Relaxed surfaces of LuZrCN (R3m)

Miller indices refer to the conventional cell with roughly a = 3.3 Å, c = 16.3 Å. A slab's termination, or an adsorbate's site, needn't be the most stable one. Unless it was free, the lattice is the bulk crystal's, which may come from another functional.

A (10-14) slab (7 C, 7 Lu, 7 N and 7 Zr atoms), relaxed in r2SCAN with the first 12 atoms held:
28
Lattice="3.3382 0 0 0 6.6922 0 0 0 29.4896" pbc="T T F"
C 0 0.116 12.346
Zr 1.669 1.692 12.415
N 0 3.363 12.417
Lu 1.669 5.044 12.411
C 1.669 1.781 14.71
Lu 0 0.017 14.774
Zr 0 3.357 14.778
N 1.669 5.028 14.78
N 0 0.001 17.143
Lu 1.669 1.682 17.137
C 0 3.446 17.073
Zr 1.669 5.022 17.141
Lu 1.669 1.717 7.703
C 0 3.502 7.676
N 0 0.061 7.776
Zr 1.669 5.069 7.774
Zr 0 0.041 10.049
N 1.669 1.688 10.034
C 1.669 5.136 9.978
Lu 0 3.373 10.05
Lu 0 3.373 19.473
C 1.669 5.108 19.459
Zr 0 6.663 19.495
N 1.669 1.663 19.551
Zr 1.669 1.681 21.704
C 0 0.13 21.769
N 0 3.329 21.793
Lu 1.669 5.015 21.839
